Relaxed crystal structures

MgCl2 (P-3m1), relaxed in HSE06+D3:
{"group": "P-3m1", "cell": {"a": 3.597, "c": 5.743}, "sites": [["Mg", "1a", 0, 0, 0], ["Cl", "2d", "1/3", "2/3", 0.2373]]}

NiCl2 (P-3m1), relaxed in HSE06+D3:
{"group": "P-3m1", "cell": {"a": 3.455, "c": 5.666}, "sites": [["Ni", "1a", 0, 0, 0], ["Cl", "2d", "1/3", "2/3", 0.2327]]}

Sc2C (P-3m1), relaxed in HSE06+D3:
{"group": "P-3m1", "cell": {"a": 3.286, "c": 5.504}, "sites": [["C", "1a", 0, 0, 0], ["Sc", "2d", "1/3", "2/3", 0.2222]]}

ZnCl2 (P42/nmc), relaxed in HSE06+D3:
{"group": "P4_2/nmc", "origin": 2, "cell": {"a": 3.677, "c": 10.519}, "sites": [["Zn", "2a", 0.75, 0.25, 0.75], ["Cl", "4d", 0.25, 0.25, 0.1222]]}

ZnCl2 (Pna21), relaxed in HSE06+D3:
{"group": "Pna2_1", "cell": {"a": 6.38, "b": 7.526, "c": 6.074}, "sites": [["Zn", "4a", 0.0861, 0.1244, 0.375], ["Cl", "4a", 0.0744, 0.1258, 0.0001], ["Cl", "4a", 0.0789, 0.6269, 1.0004]]}
